Relaxed structures from a DFT study of these cases:
- isopropoxodimethylaluminium adsorbed on methylated amorphous SiO2 (a model of SiOCH), with 2.8 Si-CH3 and 1.4 OH per nm²
- the reaction O-H* + AlMe2(OiPr) → O-AlMe2* + iPrOH (AlMe2(OiPr) = isopropoxodimethylaluminium) on methylated amorphous SiO2 (a model of SiOCH), with 2.8 Si-CH3 and 1.4 OH per nm²
- the reaction O-H* + AlMe2(OiPr) → O-AlMe(OiPr)* + CH4 (AlMe2(OiPr) = isopropoxodimethylaluminium) on methylated amorphous SiO2 (a model of SiOCH), with 2.8 Si-CH3 and 1.4 OH per nm²

They can include metastable forms and reference structures, such as a clean host or a free molecule. Learned potentials proposed many of the starting structures, and made any amorphous part.

A slab (AlC9H33O57Si29), relaxed in r2SCAN+rVV10 with the first 34 atoms held:
129
Lattice="12.0481 0 0 -0.1842 12.0409 0 0 0 32.5" pbc="T T F"
H 6.495 8.504 6
H 1.397 2.37 6.221
H 5.891 4.253 6.189
H 11.44 11.547 6.236
O 0.269 11.59 6.618
O 0.771 2.226 6.933
O 8.161 3.645 7.092
H 10.634 4.226 7.212
Si 6.606 3.958 7.436
Si 6.571 8.685 7.449
Si 0.771 0.764 7.654
O 7.192 10.182 7.744
H 2.94 4.14 7.884
Si 9.444 3.98 8.027
O 5.941 2.668 8.148
O 7.549 7.546 8.092
O 5.076 8.57 8.086
O 2.237 0.405 8.21
O 6.488 5.182 8.481
O 9.145 0.083 8.704
O 11.695 0.874 8.784
O 9.067 5.368 8.81
O 3.884 10.753 8.875
O 9.703 2.679 8.951
Si 7.654 6.183 8.968
Si 7.948 10.878 9
Si 3.326 0.06 9.346
Si 10.2 1.178 9.301
Si 4.285 9.267 9.312
O 8.806 9.659 9.647
O 2.968 8.441 9.835
O 6.863 11.426 10.101
O 5.329 9.28 10.562
O 2.308 11.819 10.685
Si 3.002 4.294 9.337
O 2.986 5.889 9.481
O 4.474 1.165 9.664
Si 5.368 2.518 9.672
O 4.375 3.744 9.989
O 1.792 3.602 10.171
O 7.307 6.47 10.515
Si 2.857 7.027 10.589
O 6.542 2.649 10.807
O 10.326 1.076 10.906
Si 9.215 9.48 11.205
O 1.428 6.818 11.334
O 10.708 10.007 11.437
O 11.726 3.23 11.589
O 4.153 7.027 11.577
Si 1.294 3.307 11.688
O 9.027 7.969 11.721
Si 7.099 11.464 11.714
O 9.057 3.136 11.903
Si 7.679 7.097 11.949
Si 4.981 8.4 11.915
O 7.917 0.853 12.05
Si 10.471 2.288 11.972
Si 7.578 2.42 12.041
Si 2.018 0.294 12.135
O 8.2 10.362 12.088
O 1.982 1.927 12.226
O 0.332 11.822 12.346
O 6.421 7.977 12.517
O 1.664 4.576 12.667
O 5.878 11.245 12.749
Si 1.162 6.125 12.779
Si 11.44 10.589 12.753
O 3.979 9.237 12.861
O 7.99 5.962 13.029
O 0.298 9.33 13.238
O 2.772 11.615 13.242
O 11.695 6.183 13.373
O 10.77 1.749 13.453
O 7.066 2.775 13.538
H 9.221 3.897 13.752
O 1.915 7.149 13.815
O 10.372 11.17 13.829
Si 3.386 10.285 13.946
Si 1.161 8.512 14.32
Si 5.977 11.255 14.417
Si 10.291 0.609 14.519
O 9.213 4.319 14.622
Si 8.491 5.785 14.569
H 8.28 10.35 14.69
O 8.732 0.971 14.762
H 7.026 9.124 14.813
O 6.187 0.746 14.913
Si 7.369 1.856 14.895
Si 11.262 6.513 14.933
O 9.687 6.857 14.923
O 2.295 9.5 14.864
O 4.551 10.698 14.952
C 7.284 10.152 15.075
O 0.021 7.96 15.398
H 2.101 0.131 15.509
H 6.233 5.469 15.458
C 7.109 6.051 15.744
H 6.831 7.107 15.74
H 11.508 4.233 15.772
O 11.082 0.663 15.901
C 11.827 5.221 16.102
H 0.869 5.236 16.184
H 7.302 10.231 16.165
H 11.374 11.88 16.208
C 7.283 2.754 16.49
C 2.03 0.363 16.571
H 6.379 3.358 16.565
H 1.342 1.203 16.685
H 8.152 3.379 16.671
H 9.303 9.029 16.713
O 0.225 10.589 16.734
H 7.385 5.791 16.766
H 3.019 0.67 16.916
H 11.421 5.398 17.1
Al 11.833 8.931 17.172
H 7.235 1.992 17.272
H 2.181 10.458 17.383
C 1.372 11.197 17.364
C 9.932 8.681 17.535
H 9.656 7.64 17.727
H 2.147 8.01 17.684
C 1.175 7.991 18.19
H 0.921 6.937 18.339
H 9.645 9.252 18.425
H 0.377 0.27 18.777
C 1.019 11.595 18.789
H 1.34 8.409 19.187
H 2.058 0.021 19.283
H 0.718 10.729 19.381

A slab (AlC9H33O57Si29), relaxed in r2SCAN+rVV10 with the first 34 atoms held:
129
Lattice="12.0481 0 0 -0.1842 12.0409 0 0 0 32.5" pbc="T T F"
H 6.495 8.504 6
H 1.397 2.37 6.221
H 5.891 4.253 6.189
H 11.44 11.547 6.236
O 0.269 11.59 6.618
O 0.771 2.226 6.933
O 8.161 3.645 7.092
H 10.634 4.226 7.212
Si 6.606 3.958 7.436
Si 6.571 8.685 7.449
Si 0.771 0.764 7.654
O 7.192 10.182 7.744
H 2.94 4.14 7.884
Si 9.444 3.98 8.027
O 5.941 2.668 8.148
O 7.549 7.546 8.092
O 5.076 8.57 8.086
O 2.237 0.405 8.21
O 6.488 5.182 8.481
O 9.145 0.083 8.704
O 11.695 0.874 8.784
O 9.067 5.368 8.81
O 3.884 10.753 8.875
O 9.703 2.679 8.951
Si 7.654 6.183 8.968
Si 7.948 10.878 9
Si 3.326 0.06 9.346
Si 10.2 1.178 9.301
Si 4.285 9.267 9.312
O 8.806 9.659 9.647
O 2.968 8.441 9.835
O 6.863 11.426 10.101
O 5.329 9.28 10.562
O 2.308 11.819 10.685
Si 2.968 4.308 9.325
O 2.855 5.873 9.649
O 4.464 1.175 9.665
Si 5.339 2.537 9.665
O 1.753 3.449 9.96
O 4.353 3.771 9.976
O 7.335 6.472 10.535
Si 2.885 7.067 10.72
O 6.491 2.662 10.827
O 10.279 1.039 10.901
Si 9.225 9.494 11.204
O 11.657 3.233 11.354
O 10.704 10.058 11.435
Si 1.221 3.291 11.48
O 4.262 7.078 11.606
O 9.046 7.984 11.727
Si 7.117 11.484 11.708
O 9.026 3.182 11.78
O 1.669 6.911 11.758
Si 10.433 2.336 11.856
Si 7.573 2.453 12.016
Si 7.677 7.141 11.968
Si 5.002 8.486 11.958
Si 2.016 0.345 12.105
O 7.904 0.884 12.072
O 1.913 1.958 12.126
O 8.229 10.399 12.089
O 1.622 4.53 12.38
O 0.347 11.851 12.352
O 6.471 8.101 12.513
H 4.092 3.888 12.669
Si 11.425 10.647 12.748
O 5.902 11.253 12.748
O 3.961 9.338 12.882
O 7.906 6.052 13.13
Si 1.565 5.993 13.16
O 2.838 11.793 13.224
O 0.231 9.388 13.278
O 10.763 1.879 13.356
O 7.175 2.837 13.541
H 9.387 4.001 13.603
C 4.293 3.673 13.718
H 4.564 2.62 13.81
O 0.074 6.014 13.828
O 10.395 11.29 13.839
Si 3.381 10.441 13.944
H 5.147 4.277 14.033
O 2.086 7.508 14.072
H 2.248 3.345 14.297
Si 10.373 0.749 14.448
O 2.686 5.354 14.391
Si 6.023 11.294 14.409
O 9.378 4.371 14.495
Si 8.697 5.858 14.545
Si 1.097 8.758 14.466
C 3.097 3.962 14.586
H 5.666 6.906 14.56
O 9.866 6.992 14.672
H 8.333 10.46 14.72
H 7.132 9.176 14.815
O 6.285 0.796 14.876
O 8.849 1.071 14.863
Si 7.452 1.918 14.89
O 2.191 9.865 14.905
O 4.573 10.807 14.949
Si 11.388 6.671 15.131
C 7.341 10.212 15.086
H 5.062 8.445 15.167
C 5.02 7.364 15.306
Al 3.177 6.817 15.406
O 0.054 8.115 15.518
O 11.368 0.828 15.724
C 3.396 3.764 16.057
C 7.761 6.031 16.114
H 3.7 2.729 16.223
H 6.826 5.485 16.172
H 7.338 10.286 16.177
H 11.334 1.623 16.259
H 7.566 7.085 16.304
H 5.453 7.189 16.292
H 4.221 4.408 16.381
H 10.8 4.687 16.43
C 7.319 2.797 16.49
H 6.393 3.365 16.575
C 11.458 5.541 16.59
H 8.159 3.457 16.679
H 2.527 3.975 16.682
H 0.423 5.166 16.736
H 8.421 5.672 16.909
C 2.52 7.035 17.234
H 7.301 2.024 17.263
H 11.159 6.055 17.506
H 1.464 6.93 17.464
H 2.803 8.053 17.532
H 3.076 6.369 17.903

A slab (AlC9H33O57Si29), relaxed in r2SCAN+rVV10 with the first 34 atoms held:
129
Lattice="12.0481 0 0 -0.1842 12.0409 0 0 0 32.5" pbc="T T F"
H 6.495 8.504 6
H 1.397 2.37 6.221
H 5.891 4.253 6.189
H 11.44 11.547 6.236
O 0.269 11.59 6.618
O 0.771 2.226 6.933
O 8.161 3.645 7.092
H 10.634 4.226 7.212
Si 6.606 3.958 7.436
Si 6.571 8.685 7.449
Si 0.771 0.764 7.654
O 7.192 10.182 7.744
H 2.94 4.14 7.884
Si 9.444 3.98 8.027
O 5.941 2.668 8.148
O 7.549 7.546 8.092
O 5.076 8.57 8.086
O 2.237 0.405 8.21
O 6.488 5.182 8.481
O 9.145 0.083 8.704
O 11.695 0.874 8.784
O 9.067 5.368 8.81
O 3.884 10.753 8.875
O 9.703 2.679 8.951
Si 7.654 6.183 8.968
Si 7.948 10.878 9
Si 3.326 0.06 9.346
Si 10.2 1.178 9.301
Si 4.285 9.267 9.312
O 8.806 9.659 9.647
O 2.968 8.441 9.835
O 6.863 11.426 10.101
O 5.329 9.28 10.562
O 2.308 11.819 10.685
Si 3.002 4.294 9.337
O 2.984 5.889 9.482
O 4.474 1.165 9.664
Si 5.368 2.518 9.672
O 4.375 3.745 9.988
O 1.792 3.602 10.172
O 7.306 6.471 10.514
Si 2.856 7.027 10.59
O 6.541 2.649 10.807
O 10.326 1.075 10.905
Si 9.215 9.481 11.205
O 1.428 6.819 11.337
O 10.708 10.007 11.437
O 11.726 3.23 11.588
O 4.152 7.027 11.578
Si 1.294 3.307 11.688
O 9.027 7.969 11.721
Si 7.099 11.464 11.714
O 9.057 3.136 11.902
Si 7.679 7.097 11.948
Si 4.981 8.4 11.915
O 7.916 0.854 12.049
Si 10.471 2.288 11.971
Si 7.578 2.421 12.041
Si 2.018 0.294 12.135
O 8.2 10.362 12.089
O 1.983 1.927 12.226
O 0.331 11.823 12.344
O 6.42 7.976 12.518
O 1.663 4.576 12.668
O 5.878 11.245 12.749
Si 1.161 6.125 12.782
Si 11.441 10.59 12.752
O 3.978 9.236 12.86
O 7.989 5.958 13.025
O 0.301 9.332 13.234
O 2.772 11.615 13.242
O 11.693 6.184 13.375
O 10.77 1.75 13.453
O 7.066 2.775 13.539
H 9.23 3.897 13.751
O 1.913 7.149 13.818
O 10.374 11.17 13.829
Si 3.386 10.285 13.945
Si 1.16 8.514 14.32
Si 5.978 11.255 14.417
Si 10.292 0.609 14.518
O 9.22 4.321 14.62
Si 8.49 5.783 14.565
H 8.284 10.358 14.703
O 8.733 0.969 14.762
H 7.035 9.124 14.801
O 6.188 0.745 14.915
Si 7.37 1.855 14.895
Si 11.256 6.518 14.933
O 9.681 6.861 14.919
O 2.294 9.501 14.864
O 4.551 10.697 14.952
C 7.285 10.151 15.076
O 0.015 7.965 15.395
H 2.123 0.117 15.519
H 6.241 5.434 15.461
C 7.104 6.041 15.737
H 6.803 7.09 15.713
H 11.525 4.24 15.775
O 11.086 0.664 15.899
C 11.819 5.233 16.112
H 0.857 5.27 16.222
H 7.292 10.218 16.167
H 11.376 11.879 16.205
C 7.289 2.751 16.491
C 2.034 0.36 16.576
H 6.374 3.338 16.579
H 1.348 1.202 16.67
H 8.148 3.393 16.661
H 9.294 8.994 16.699
O 0.22 10.592 16.728
H 7.387 5.806 16.763
H 3.018 0.666 16.936
H 11.384 5.402 17.1
Al 11.827 8.934 17.168
H 7.267 1.988 17.273
H 2.164 10.46 17.412
C 1.358 11.203 17.372
C 9.927 8.679 17.533
H 2.122 7.955 17.644
H 9.663 7.641 17.757
C 1.172 8.001 18.189
H 0.888 6.968 18.412
H 9.632 9.274 18.405
H 0.34 0.291 18.752
C 0.98 11.616 18.786
H 1.394 8.471 19.151
H 2.011 0.046 19.291
H 0.666 10.757 19.383

A slab (AlC9H33O57Si29), relaxed in r2SCAN+rVV10 with the first 34 atoms held:
129
Lattice="12.0481 0 0 -0.1842 12.0409 0 0 0 32.5" pbc="T T F"
H 6.495 8.504 6
H 1.397 2.37 6.221
H 5.891 4.253 6.189
H 11.44 11.547 6.236
O 0.269 11.59 6.618
O 0.771 2.226 6.933
O 8.161 3.645 7.092
H 10.634 4.226 7.212
Si 6.606 3.958 7.436
Si 6.571 8.685 7.449
Si 0.771 0.764 7.654
O 7.192 10.182 7.744
H 2.94 4.14 7.884
Si 9.444 3.98 8.027
O 5.941 2.668 8.148
O 7.549 7.546 8.092
O 5.076 8.57 8.086
O 2.237 0.405 8.21
O 6.488 5.182 8.481
O 9.145 0.083 8.704
O 11.695 0.874 8.784
O 9.067 5.368 8.81
O 3.884 10.753 8.875
O 9.703 2.679 8.951
Si 7.654 6.183 8.968
Si 7.948 10.878 9
Si 3.326 0.06 9.346
Si 10.2 1.178 9.301
Si 4.285 9.267 9.312
O 8.806 9.659 9.647
O 2.968 8.441 9.835
O 6.863 11.426 10.101
O 5.329 9.28 10.562
O 2.308 11.819 10.685
Si 3.043 4.376 9.3
O 3.167 5.962 9.456
O 4.47 1.157 9.658
Si 5.347 2.514 9.661
O 4.349 3.729 9.985
O 1.747 3.754 10.043
O 7.343 6.474 10.538
Si 2.934 7.021 10.64
O 6.493 2.637 10.807
O 10.325 1.108 10.912
Si 9.207 9.519 11.215
O 11.644 3.339 11.332
Si 1.195 3.355 11.492
O 1.654 6.5 11.472
O 10.671 10.122 11.484
O 8.99 3.257 11.636
O 4.203 7.112 11.661
O 9.05 8.006 11.726
Si 7.116 11.533 11.709
Si 10.393 2.455 11.82
O 1.899 1.982 12.024
Si 7.59 2.494 11.989
Si 7.699 7.136 11.973
Si 5.005 8.499 11.962
Si 1.987 0.358 12.085
O 7.947 0.921 12.062
O 8.172 10.39 12.088
O 0.307 11.923 12.375
H 4.666 4.023 12.488
O 6.456 8.053 12.535
O 1.603 4.383 12.69
O 5.881 11.362 12.734
Si 11.261 10.836 12.809
O 4.017 9.417 12.868
O 8.021 6.061 13.123
Si 1.469 6.189 13.109
H 4.69 2.4 13.196
O 2.795 11.822 13.22
O 10.649 2.145 13.387
C 4.466 3.449 13.398
O 7.25 2.921 13.507
O 1.762 7.784 13.477
O -0.13 9.673 13.675
O 10.155 11.602 13.704
O -0.02 6.006 13.777
Si 3.371 10.473 13.936
Al 2.693 3.767 14.042
H 5.2 3.793 14.127
H 9.752 4.017 14.063
H 4.076 7.808 14.335
O 2.575 5.591 14.36
Si 1.01 8.833 14.415
Si 5.98 11.411 14.397
Si 10.256 0.988 14.475
Si 8.674 5.934 14.614
H 5.091 6.384 14.584
H 8.291 10.56 14.734
O 6.222 0.914 14.848
H 1.616 1.655 14.834
O 9.288 4.432 14.797
O 9.884 7.017 14.824
H 7.07 9.294 14.765
Si 7.36 2.068 14.907
O 2.194 9.845 14.862
O 4.545 10.882 14.944
O 8.766 1.257 14.988
C 4.371 7.056 15.053
C 7.289 10.318 15.076
Si 11.428 6.637 15.172
C 1.773 2.622 15.326
C 3.157 6.295 15.506
H 0.812 3.051 15.618
O 0.234 7.993 15.567
H 0.066 1.328 15.713
O 11.201 1.024 15.775
H 2.392 6.977 15.88
H 4.843 7.553 15.902
H 6.599 5.65 15.966
C 7.496 6.261 15.986
H 7.205 7.312 15.971
H 2.352 2.42 16.23
H 4.22 4.556 16.225
H 7.267 10.362 16.167
C 7.072 2.979 16.473
H 6.131 3.527 16.473
H 11.128 4.548 16.469
C 3.483 5.281 16.582
C 11.581 5.524 16.633
H 7.884 3.653 16.725
H 2.603 4.739 16.925
H 0.58 5.388 16.906
H 8.013 6.081 16.932
H 7 2.216 17.252
H 3.92 5.801 17.435
H 11.086 5.992 17.489

A slab (AlC9H33O57Si29), relaxed in r2SCAN+rVV10 with the first 34 atoms held:
129
Lattice="12.0481 0 0 -0.1842 12.0409 0 0 0 32.5" pbc="T T F"
H 6.495 8.504 6
H 1.397 2.37 6.221
H 5.891 4.253 6.189
H 11.44 11.547 6.236
O 0.269 11.59 6.618
O 0.771 2.226 6.933
O 8.161 3.645 7.092
H 10.634 4.226 7.212
Si 6.606 3.958 7.436
Si 6.571 8.685 7.449
Si 0.771 0.764 7.654
O 7.192 10.182 7.744
H 2.94 4.14 7.884
Si 9.444 3.98 8.027
O 5.941 2.668 8.148
O 7.549 7.546 8.092
O 5.076 8.57 8.086
O 2.237 0.405 8.21
O 6.488 5.182 8.481
O 9.145 0.083 8.704
O 11.695 0.874 8.784
O 9.067 5.368 8.81
O 3.884 10.753 8.875
O 9.703 2.679 8.951
Si 7.654 6.183 8.968
Si 7.948 10.878 9
Si 3.326 0.06 9.346
Si 10.2 1.178 9.301
Si 4.285 9.267 9.312
O 8.806 9.659 9.647
O 2.968 8.441 9.835
O 6.863 11.426 10.101
O 5.329 9.28 10.562
O 2.308 11.819 10.685
Si 3.019 4.298 9.328
O 3.029 5.893 9.463
O 4.475 1.161 9.662
Si 5.368 2.513 9.67
O 4.383 3.741 9.992
O 1.799 3.602 10.138
O 7.306 6.458 10.517
Si 2.849 7.021 10.574
O 6.536 2.625 10.809
O 10.321 1.086 10.902
Si 9.186 9.485 11.221
O 1.4 6.782 11.267
O 11.722 3.263 11.523
O 10.654 10.039 11.52
O 4.127 7.038 11.588
Si 1.292 3.315 11.652
O 9.018 7.967 11.717
Si 7.081 11.476 11.717
Si 10.466 2.334 11.924
O 9.04 3.159 11.862
Si 4.978 8.395 11.916
Si 7.58 2.416 12.037
Si 7.681 7.082 11.952
Si 1.978 0.295 12.119
O 7.934 0.849 12.063
O 8.142 10.34 12.103
O 1.956 1.926 12.196
O 0.289 11.838 12.315
O 6.413 7.951 12.517
O 1.688 4.571 12.629
Si 1.155 6.115 12.732
O 5.842 11.306 12.747
Si 11.417 10.623 12.817
O 4.019 9.254 12.892
O 8.015 5.958 13.036
O 2.691 11.596 13.25
O 11.698 6.115 13.342
O 0.263 9.374 13.322
O 10.763 1.831 13.411
O 7.072 2.771 13.535
H 9.233 3.882 13.742
O 1.931 7.174 13.708
Si 3.337 10.276 13.942
O 10.422 11.271 13.936
Si 1.134 8.463 14.344
Si 5.929 11.294 14.412
Si 10.348 0.745 14.546
O 9.164 4.263 14.628
Si 8.51 5.761 14.577
H 3.617 2.073 14.71
H 6.982 9.132 14.71
H 8.21 10.393 14.749
O 8.783 1.039 14.841
O 6.226 0.766 14.942
Si 7.395 1.895 14.915
Si 11.316 6.44 14.931
O 2.282 9.468 14.88
O 9.729 6.784 14.966
O 4.46 10.821 14.953
H 1.907 2.338 15.067
C 7.199 10.142 15.063
H 6.231 5.482 15.43
O 0.087 7.806 15.385
C 2.886 2.159 15.518
H 11.434 4.115 15.749
C 7.109 6.057 15.726
H 6.844 7.116 15.697
O 11.18 1.003 15.882
H 0.906 4.994 15.995
C 11.864 5.076 16.033
H 12.013 0.541 16.141
H 3.153 3.057 16.086
H 7.157 10.145 16.155
H 11.328 10.105 16.287
C 7.235 2.797 16.503
H 6.313 3.378 16.543
Al 2.902 0.603 16.678
H 8.082 3.444 16.712
H 7.361 5.808 16.757
O 1.175 11.859 16.8
H 11.588 5.286 17.069
H 7.178 2.037 17.286
H 1.523 9.933 17.441
C 11.462 10.3 17.35
H 5.3 0.342 17.451
C 0.83 10.755 17.657
H 10.744 11.064 17.654
C 4.334 0.087 17.891
H 11.243 9.377 17.887
H 4.151 11.054 18.094
H 4.269 0.6 18.856
C 0.96 11.158 19.118
H 0.292 11.996 19.331
H 1.981 11.451 19.363
H 0.683 10.325 19.767

A slab (AlC6H25O56Si29), relaxed in r2SCAN+rVV10 with the first 34 atoms held:
117
Lattice="12.0481 0 0 -0.1842 12.0409 0 0 0 32.5" pbc="T T F"
H 6.495 8.504 6
H 1.397 2.37 6.221
H 5.891 4.253 6.189
H 11.44 11.547 6.236
O 0.269 11.591 6.618
O 0.771 2.226 6.933
O 8.161 3.645 7.092
H 10.633 4.226 7.212
Si 6.606 3.958 7.436
Si 6.571 8.685 7.449
Si 0.771 0.764 7.654
O 7.192 10.182 7.744
H 2.94 4.14 7.884
Si 9.444 3.98 8.027
O 5.941 2.668 8.148
O 7.549 7.546 8.092
O 5.076 8.57 8.086
O 2.237 0.405 8.21
O 6.488 5.182 8.481
O 9.145 0.083 8.704
O 11.695 0.874 8.784
O 9.067 5.368 8.81
O 3.884 10.753 8.875
O 9.703 2.679 8.951
Si 7.654 6.183 8.968
Si 7.948 10.878 9.001
Si 3.326 0.06 9.347
Si 10.2 1.178 9.301
Si 4.285 9.267 9.312
O 8.806 9.659 9.647
O 2.968 8.441 9.835
O 6.863 11.426 10.101
O 5.329 9.28 10.562
O 2.308 11.819 10.685
Si 3.018 4.299 9.329
O 3.02 5.894 9.463
O 4.472 1.163 9.661
Si 5.367 2.513 9.669
O 4.384 3.745 9.99
O 1.803 3.603 10.147
O 7.307 6.461 10.517
Si 2.852 7.022 10.576
O 6.533 2.625 10.811
O 10.323 1.087 10.903
Si 9.201 9.484 11.215
O 1.407 6.785 11.278
O 11.721 3.266 11.526
O 10.675 10.034 11.495
O 4.135 7.031 11.582
Si 1.292 3.315 11.658
O 9.021 7.968 11.717
Si 7.089 11.467 11.716
Si 10.463 2.337 11.922
O 9.034 3.158 11.865
Si 4.97 8.4 11.918
Si 7.575 2.41 12.037
Si 7.677 7.092 11.951
Si 2.002 0.291 12.133
O 7.933 0.846 12.061
O 8.168 10.347 12.097
O 1.956 1.927 12.207
O 0.316 11.823 12.342
O 6.409 7.961 12.516
O 1.678 4.57 12.643
Si 1.156 6.121 12.742
O 5.859 11.271 12.745
Si 11.422 10.61 12.806
O 3.979 9.246 12.871
O 8.012 5.968 13.038
O 11.694 6.129 13.344
O 0.246 9.349 13.319
O 2.737 11.613 13.258
O 10.763 1.832 13.41
O 7.073 2.757 13.54
H 9.189 3.874 13.732
O 1.928 7.172 13.729
O 10.401 11.257 13.9
Si 3.353 10.278 13.957
Si 1.132 8.471 14.355
Si 5.961 11.249 14.411
Si 10.341 0.723 14.52
O 9.172 4.269 14.614
Si 8.504 5.763 14.577
H 7.066 9.117 14.69
H 8.273 10.396 14.73
O 8.782 1.018 14.832
O 6.227 0.728 14.935
Si 7.384 1.862 14.911
H 2.024 2.461 14.904
Si 11.31 6.461 14.928
O 2.262 9.496 14.88
O 9.721 6.784 14.978
C 7.268 10.128 15.046
O 4.525 10.718 14.951
H 6.232 5.454 15.428
O 0.081 7.815 15.401
H 11.369 4.139 15.635
C 7.1 6.044 15.726
H 6.817 7.098 15.692
O 11.236 0.921 15.818
H 2.665 1.099 15.796
C 2.11 2.037 15.908
H 0.885 4.945 15.952
C 11.846 5.053 15.999
H 7.23 10.122 16.138
H 2.738 2.708 16.5
C 7.238 2.768 16.499
H 6.308 3.334 16.556
Al 0.377 1.743 16.73
H 8.075 3.431 16.691
H 7.352 5.801 16.758
H 11.565 5.21 17.042
H 7.207 2.008 17.284
C 11.913 2.172 18.552
H 11.015 2.796 18.566
H 11.662 1.265 19.109
H 0.643 2.698 19.109

A slab (AlC6H25O56Si29), relaxed in r2SCAN+rVV10 with the first 34 atoms held:
117
Lattice="12.0481 0 0 -0.1842 12.0409 0 0 0 32.5" pbc="T T F"
H 6.495 8.504 6
H 1.397 2.37 6.221
H 5.891 4.253 6.189
H 11.44 11.547 6.236
O 0.269 11.59 6.618
O 0.771 2.226 6.933
O 8.161 3.645 7.092
H 10.634 4.226 7.212
Si 6.606 3.958 7.436
Si 6.571 8.685 7.449
Si 0.771 0.764 7.654
O 7.192 10.182 7.744
H 2.94 4.14 7.884
Si 9.444 3.98 8.027
O 5.941 2.668 8.148
O 7.549 7.546 8.092
O 5.076 8.57 8.086
O 2.237 0.405 8.21
O 6.488 5.182 8.481
O 9.145 0.083 8.704
O 11.695 0.874 8.784
O 9.067 5.368 8.81
O 3.884 10.753 8.875
O 9.703 2.679 8.951
Si 7.654 6.183 8.968
Si 7.948 10.878 9.001
Si 3.326 0.06 9.347
Si 10.2 1.178 9.301
Si 4.285 9.267 9.312
O 8.806 9.659 9.647
O 2.968 8.441 9.835
O 6.863 11.426 10.101
O 5.329 9.28 10.562
O 2.308 11.819 10.685
Si 3.018 4.299 9.329
O 3.019 5.894 9.464
O 4.473 1.163 9.662
Si 5.367 2.514 9.67
O 4.384 3.744 9.99
O 1.801 3.603 10.146
O 7.307 6.462 10.517
Si 2.852 7.022 10.577
O 6.533 2.625 10.812
O 10.324 1.087 10.903
Si 9.201 9.483 11.214
O 1.409 6.786 11.282
O 11.722 3.266 11.528
O 10.675 10.033 11.494
O 4.135 7.032 11.583
Si 1.292 3.315 11.658
O 9.02 7.968 11.718
Si 7.09 11.468 11.715
Si 10.463 2.338 11.922
O 9.035 3.159 11.862
Si 4.97 8.401 11.918
Si 7.577 2.411 12.037
Si 7.676 7.092 11.951
Si 2.002 0.291 12.132
O 7.934 0.846 12.061
O 8.169 10.348 12.097
O 1.957 1.927 12.206
O 0.316 11.824 12.341
O 6.409 7.963 12.517
O 1.681 4.57 12.644
Si 1.158 6.12 12.746
O 5.859 11.271 12.744
Si 11.424 10.609 12.805
O 3.979 9.246 12.872
O 8.008 5.968 13.038
O 11.697 6.125 13.35
O 0.249 9.349 13.316
O 2.736 11.615 13.259
O 10.76 1.832 13.41
O 7.078 2.758 13.541
H 9.188 3.876 13.739
O 1.93 7.172 13.732
O 10.4 11.255 13.898
Si 3.353 10.279 13.957
Si 1.132 8.472 14.354
Si 5.962 11.25 14.411
Si 10.343 0.72 14.519
O 9.17 4.273 14.62
Si 8.503 5.768 14.578
H 7.057 9.115 14.7
H 8.272 10.387 14.72
O 8.785 1.015 14.839
O 6.229 0.729 14.933
Si 7.387 1.862 14.911
H 1.993 2.511 14.885
Si 11.308 6.464 14.931
O 2.263 9.496 14.881
O 9.72 6.791 14.974
C 7.268 10.128 15.047
O 4.525 10.721 14.951
H 6.227 5.477 15.431
O 0.08 7.818 15.4
H 11.359 4.147 15.657
C 7.104 6.052 15.731
H 6.835 7.111 15.713
O 11.244 0.917 15.814
H 2.686 1.161 15.756
C 2.104 2.08 15.884
H 0.874 4.954 15.979
C 11.835 5.063 16.015
H 7.239 10.132 16.139
H 2.717 2.765 16.475
C 7.237 2.772 16.496
H 6.325 3.368 16.531
Al 0.387 1.741 16.721
H 8.091 3.411 16.702
H 7.357 5.794 16.759
H 11.545 5.232 17.054
H 7.166 2.018 17.284
C 11.946 2.135 18.557
H 10.956 2.597 18.611
H 11.885 1.214 19.147
H 0.606 2.795 19.06
